Relaxed surfaces of CuMg8Ni15O24 (Cm)

Miller indices refer to the conventional cell with roughly a = 6.0 Å, b = 16.7 Å, c = 8.9 Å, beta = 90.5°. A slab's termination, or an adsorbate's site, needn't be the most stable one. Unless it was free, the lattice is the bulk crystal's, which may come from another functional.

A (010) slab (2 Cu, 16 Mg, 30 Ni and 48 O atoms, net moment 2 μB), relaxed in r2SCAN+U with the first 48 atoms held:
96
Lattice="5.9469 0 0 0.0866 8.8665 0 0 0 28.9808" pbc="T T F"
O 5.959 2.958 11.349
O 0.017 0.004 11.356
O 2.981 -0.001 11.361
Ni 1.502 1.485 11.359
Ni 4.474 1.485 11.359
O 2.996 2.963 11.357
Mg 1.518 4.427 11.37
Mg 4.496 4.436 11.351
O 0.059 5.905 11.355
O 3.032 5.904 11.363
Ni 1.567 7.381 11.357
Ni 4.545 7.389 11.374
Ni 5.948 2.935 13.449
Ni 2.974 2.952 13.449
O 1.43 4.354 13.449
O 4.445 4.478 13.449
Ni 0.061 5.921 13.449
Mg 0.03 0.018 13.453
O 1.507 1.454 13.453
O 4.472 1.493 13.453
Cu 3.039 5.918 13.451
O 1.622 7.355 13.453
O 4.63 7.47 13.453
Mg 3.096 8.863 13.452
O 0.017 0.004 15.549
Ni 1.502 1.484 15.546
Ni 4.474 1.484 15.547
O 2.996 2.963 15.54
O 5.96 2.958 15.548
Mg 1.518 4.426 15.527
Mg 4.497 4.435 15.547
O 0.059 5.905 15.541
O 3.032 5.903 15.534
Ni 1.567 7.38 15.548
Ni 4.545 7.388 15.531
O 3.068 8.865 15.544
Mg 0.004 -0.001 17.637
Mg 2.978 -0.001 17.636
O 1.501 1.471 17.637
O 4.475 1.471 17.637
Ni 2.997 2.949 17.632
Ni 5.971 2.948 17.634
O 1.526 4.437 17.628
O 4.499 4.437 17.637
Ni 0.058 5.918 17.633
Ni 3.031 5.917 17.633
O 1.562 7.392 17.64
O 4.535 7.392 17.634
O 0 0 7.193
O 2.973 0 7.192
Ni 1.501 1.479 7.203
Ni 4.474 1.479 7.203
O 0.029 2.956 7.159
O 3.002 2.956 7.159
Mg 1.529 4.434 7.228
Mg 4.502 4.434 7.225
O 3.03 5.912 7.162
O 6.004 5.912 7.16
Ni 1.559 7.389 7.204
Ni 4.533 7.388 7.206
Mg 0.001 0.001 9.269
Mg 2.976 0 9.27
O 1.502 1.472 9.269
O 4.474 1.47 9.269
Ni 3 2.948 9.253
Ni 5.973 2.947 9.253
O 1.529 4.435 9.281
O 4.499 4.436 9.276
Ni 0.058 5.92 9.255
Ni 3.031 5.92 9.255
O 1.561 7.395 9.271
O 4.532 7.395 9.274
O 0.058 5.909 19.648
O 0.001 0.004 19.726
Ni 1.504 1.487 19.742
Ni 4.472 1.488 19.742
O 3.001 2.975 19.747
O 5.975 2.962 19.736
Mg 1.513 4.456 19.724
Mg 4.521 4.457 19.727
O 3.031 5.904 19.739
Ni 1.543 7.362 19.743
Ni 4.548 7.362 19.741
O 3.062 8.859 19.734
O 1.505 1.48 21.846
O 4.469 1.479 21.846
Ni 2.999 2.956 21.798
Ni 5.974 2.953 21.796
O 1.505 4.456 21.826
O 4.523 4.453 21.827
Ni 3.031 5.911 21.798
Mg 0.088 8.863 21.77
Mg 3.062 8.863 21.773
Cu 0.058 5.909 21.942
O 1.54 7.365 21.86
O 4.557 7.362 21.858

A (010) slab (2 Cu, 16 Mg, 30 Ni and 48 O atoms, net moment 2 μB), relaxed in r2SCAN+U with the first 48 atoms held:
96
Lattice="5.9469 0 0 0.0866 8.8665 0 0 0 28.98" pbc="T T F"
Mg 0.004 0 11.347
Mg 2.977 0 11.348
O 1.501 1.471 11.348
O 4.475 1.471 11.348
Ni 2.997 2.949 11.345
Ni 5.97 2.949 11.343
O 1.525 4.437 11.348
O 4.499 4.437 11.34
Ni 0.057 5.918 11.345
Ni 3.031 5.918 11.344
O 1.561 7.392 11.345
O 4.535 7.392 11.351
O 0.017 0.004 13.435
O 2.981 -0.001 13.439
Ni 1.502 1.485 13.438
Ni 4.474 1.485 13.437
O 2.996 2.963 13.436
O 5.959 2.958 13.428
Mg 1.518 4.427 13.449
Mg 4.496 4.436 13.43
O 0.059 5.905 13.434
O 3.032 5.904 13.442
Ni 1.567 7.381 13.435
Ni 4.545 7.389 13.453
Mg 0.03 0.018 15.532
O 1.507 1.454 15.532
O 4.472 1.493 15.532
Ni 5.948 2.935 15.528
Ni 2.974 2.952 15.528
O 1.43 4.354 15.528
O 4.445 4.478 15.528
Ni 0.061 5.921 15.527
Cu 3.039 5.918 15.53
O 1.622 7.355 15.532
O 4.63 7.47 15.532
Mg 3.096 8.863 15.531
O 0.017 0.004 17.628
Ni 1.502 1.484 17.625
Ni 4.474 1.484 17.625
O 2.996 2.963 17.619
O 5.96 2.958 17.627
Mg 1.518 4.426 17.606
Mg 4.497 4.435 17.626
O 0.059 5.905 17.62
O 3.032 5.903 17.613
Ni 1.567 7.38 17.626
Ni 4.545 7.388 17.61
O 3.068 8.865 17.623
Cu 0.058 5.915 7.039
O 1.504 1.482 7.138
O 4.468 1.482 7.138
O 4.522 4.455 7.149
O 1.539 7.368 7.124
O 4.557 7.365 7.125
Mg 0 0.001 7.213
Mg 2.975 0 7.212
Ni 2.998 2.96 7.177
Ni 5.972 2.958 7.179
O 1.505 4.459 7.151
Ni 3.03 5.911 7.177
Ni 1.503 1.488 9.244
Ni 4.472 1.489 9.244
O 3 2.975 9.227
O 5.974 2.962 9.238
Mg 4.52 4.457 9.249
O 3.031 5.907 9.235
Ni 1.543 7.363 9.24
Ni 4.548 7.363 9.242
O 0 0.005 9.258
Mg 1.512 4.457 9.251
O 0.058 5.909 9.329
O 3.061 8.86 9.25
Mg 0.002 0 19.716
O 1.503 1.471 19.717
O 4.474 1.47 19.717
Ni 3 2.947 19.722
Ni 5.973 2.946 19.723
O 1.53 4.434 19.695
O 4.5 4.435 19.7
Ni 0.058 5.918 19.721
Ni 3.031 5.918 19.721
O 1.562 7.393 19.715
O 4.533 7.393 19.712
Mg 3.063 8.865 19.716
Mg 1.53 4.433 21.748
Ni 1.502 1.477 21.782
Ni 4.475 1.477 21.782
O 0.03 2.955 21.818
O 3.003 2.955 21.818
Mg 4.503 4.432 21.751
O 0.058 5.91 21.817
O 3.031 5.911 21.814
Ni 1.56 7.389 21.782
Ni 4.534 7.388 21.78
O 0.088 8.866 21.793
O 3.061 8.865 21.794
